Relaxed surfaces of AlB2Cr2 (Cmmm)

Miller indices refer to the conventional cell with roughly a = 2.9 Å, b = 11.0 Å, c = 2.9 Å. A slab's termination, or an adsorbate's site, needn't be the most stable one. Unless it was free, the lattice is the bulk crystal's, which may come from another functional.

A (061) slab (14 Al, 28 B and 28 Cr atoms), relaxed in r2SCAN with the first 26 atoms held:
70
Lattice="5.8331 0 0 -1.4494 10.3621 0 0 0 24.7935" pbc="T T F"
B 1.467 9.081 10.61
B 4.384 9.081 10.61
Cr 0.002 7.503 10.849
Cr 2.919 7.503 10.849
Cr 0.015 0.815 11.2
Cr 2.932 0.815 11.2
B 0.018 9.6 11.439
B 2.934 9.6 11.439
Al 1.467 2.919 11.801
Al 4.384 2.919 11.801
B 1.467 6.6 12.163
B 4.384 6.6 12.163
Cr 0.002 5.022 12.402
Cr 2.919 5.022 12.402
Cr 1.483 8.696 12.754
Cr 4.399 8.696 12.754
B 0.018 7.119 12.992
B 2.934 7.119 12.992
Al 1.467 0.438 13.355
Al 4.384 0.438 13.355
B 1.467 4.119 13.717
B 4.384 4.119 13.717
Cr 0.002 2.541 13.956
Cr 2.919 2.541 13.956
Cr 1.483 6.215 14.307
Cr 4.399 6.215 14.307
Al 0.003 0.054 7.17
Al 2.92 0.054 7.17
B 0.002 3.616 7.419
B 2.919 3.616 7.419
B 1.463 4.251 7.744
B 4.38 4.251 7.744
Cr 1.457 2.096 7.769
Cr 4.373 2.096 7.769
Cr 0.006 5.738 8.103
Cr 2.922 5.738 8.103
Al 1.468 7.868 8.58
Al 4.384 7.868 8.58
B 0.003 1.195 9.069
B 2.92 1.195 9.069
Cr 0.009 9.962 9.284
Cr 2.925 9.962 9.284
Cr -0.001 3.331 9.637
Cr 2.916 3.331 9.637
B 1.468 1.694 9.871
B 4.385 1.694 9.871
Al 1.461 5.424 10.243
Al 4.377 5.424 10.243
B 0.014 4.633 14.549
B 2.931 4.633 14.549
Al 0.026 8.34 14.898
Al 2.943 8.34 14.898
B 1.464 1.597 15.259
B 4.381 1.597 15.259
Cr 0.011 0.042 15.506
Cr 2.928 0.042 15.506
Cr 1.479 3.695 15.871
Cr 4.396 3.695 15.871
B 0.012 2.121 16.093
B 2.928 2.121 16.093
Al 0.017 5.723 16.638
Al 2.934 5.723 16.638
Cr 1.477 7.852 17.019
Cr 4.393 7.852 17.019
B 0.032 9.432 17.15
B 2.949 9.432 17.15
Cr 1.486 1.18 17.409
Cr 4.402 1.18 17.409
B 1.481 9.979 17.657
B 4.398 9.979 17.657
